Relaxed structures: Fm-3m Cs2PtCl6(100) on Fm-3m LiCl(100)

1 cell of Cs2PtCl6(100) on 4 of LiCl(100), with [01-1] along [011]; the film is strained by +0.1% and +0.1% in the plane and +0.1% along its normal. The learned potential PET-MAD placed the film on the substrate, for up to three pairs of terminations. DFT then relaxed up to 6 Å on each side of the interface, with the rest of the substrate held and the rest of the film rigid, and the same atoms of each slab alone.

The interface (56 Cl, 8 Cs, 32 Li and 4 Pt atoms), relaxed in r2SCAN+rVV10:
100
Lattice="7.1879 0 0 0 7.1879 0 0 0 53.76" pbc="T T F"
Cl 0.003 3.591 6.549
Cl 3.597 3.591 6.549
Cl 0.003 7.185 6.549
Cl 3.597 7.185 6.549
Li 1.8 1.8 6.725
Li 5.394 1.8 6.725
Li 1.8 5.394 6.725
Li 5.394 5.394 6.725
Li 0.009 0.006 9.09
Li 3.603 0.006 9.09
Li 0.009 3.6 9.09
Li 3.603 3.6 9.09
Cl 1.797 1.795 9.156
Cl 5.391 1.795 9.156
Cl 1.797 5.388 9.156
Cl 5.391 5.388 9.156
Cl 0 0 11.674
Cl 3.594 0 11.674
Li 1.797 1.797 11.674
Li 5.391 1.797 11.674
Cl 0 3.594 11.674
Cl 3.594 3.594 11.674
Li 1.797 5.391 11.674
Li 5.391 5.391 11.674
Li 0 0 14.216
Li 3.594 0 14.216
Cl 1.797 1.797 14.216
Cl 5.391 1.797 14.216
Li 0 3.594 14.216
Li 3.594 3.594 14.216
Cl 1.797 5.391 14.216
Cl 5.391 5.391 14.216
Cl 0 0 16.757
Cl 3.594 0 16.757
Li 1.797 1.797 16.757
Li 5.391 1.797 16.757
Cl 0 3.594 16.757
Cl 3.594 3.594 16.757
Li 1.797 5.391 16.757
Li 5.391 5.391 16.757
Li 0 0 19.298
Li 3.594 0 19.298
Cl 1.797 1.797 19.298
Cl 5.391 1.797 19.298
Li 0 3.594 19.298
Li 3.594 3.594 19.298
Cl 1.797 5.391 19.298
Cl 5.391 5.391 19.298
Cl 3.592 0.002 21.759
Cl 3.592 3.596 21.816
Cl 7.187 0.002 21.872
Li 1.77 1.8 21.879
Li 5.415 1.8 21.877
Cl 7.187 3.596 21.859
Li 1.771 5.394 21.878
Li 5.414 5.394 21.878
Li 3.597 0.006 24.053
Li 3.591 3.598 24.231
Li 7.185 3.598 24.337
Cl 1.833 1.796 24.43
Cl 5.35 1.796 24.427
Cl 1.833 5.399 24.432
Cl 5.35 5.398 24.429
Li 7.185 0 24.525
Cl 7.161 0.019 27.18
Cs 3.567 0.015 27.309
Pt 7.16 0.013 29.533
Cl 1.616 1.675 29.548
Cl 5.516 1.675 29.548
Cl 1.616 5.537 29.542
Cl 5.517 5.537 29.541
Cl 7.158 0.008 31.856
Cs 7.159 3.605 32.044
Cs 3.563 0.011 32.084
Cl 3.562 3.606 32.267
Cl 1.911 1.952 34.604
Cl 5.218 1.953 34.605
Pt 3.563 3.606 34.604
Cl 1.906 5.258 34.605
Cl 5.218 5.26 34.601
Cl 3.563 3.606 36.943
Cs 3.563 0.011 37.143
Cs 7.157 3.606 37.146
Cl 7.157 0.012 37.346
Pt 7.157 0.012 39.685
Cl 1.625 1.666 39.682
Cl 5.5 1.664 39.686
Cl 1.624 5.547 39.687
Cl 5.505 5.546 39.686
Cl 7.156 0.011 42.025
Cs 7.16 3.602 42.218
Cs 3.566 0.007 42.28
Cl 3.567 3.601 42.496
Cl 1.919 1.938 44.821
Cl 5.218 1.942 44.82
Pt 3.568 3.602 44.831
Cl 1.916 5.26 44.82
Cl 5.215 5.265 44.82
Cs 7.162 3.604 47.072
Cl 3.566 3.606 47.182

The strained slab of Fm-3m Cs2PtCl6(100) alone (24 Cl, 8 Cs and 4 Pt atoms), relaxed in r2SCAN+rVV10:
36
Lattice="7.1879 0 0 0 7.1879 0 0 0 33.6" pbc="T T F"
Cl 7.151 0.006 6.787
Cs 3.558 0.006 6.906
Pt 7.151 0.007 9.131
Cl 1.61 1.668 9.146
Cl 5.503 1.667 9.147
Cl 1.613 5.537 9.15
Cl 5.505 5.535 9.15
Cl 7.152 0.01 11.466
Cs 3.56 0.012 11.727
Cs 7.153 3.601 11.675
Cl 3.558 3.607 11.921
Cl 1.906 1.954 14.259
Cl 5.213 1.956 14.26
Pt 3.558 3.609 14.259
Cl 1.901 5.261 14.26
Cl 5.214 5.262 14.256
Cl 3.558 3.609 16.598
Cs 3.558 0.014 16.798
Cs 7.152 3.608 16.801
Cl 7.152 0.015 17.001
Pt 7.152 0.015 19.34
Cl 1.62 1.668 19.338
Cl 5.495 1.667 19.341
Cl 1.619 5.55 19.342
Cl 5.5 5.548 19.341
Cl 7.151 0.013 21.68
Cs 3.561 0.009 21.935
Cs 7.155 3.604 21.873
Cl 3.562 3.604 22.151
Cl 1.915 1.941 24.476
Cl 5.213 1.944 24.475
Pt 3.563 3.605 24.486
Cl 1.911 5.263 24.475
Cl 5.21 5.267 24.475
Cs 7.157 3.607 26.727
Cl 3.562 3.609 26.838
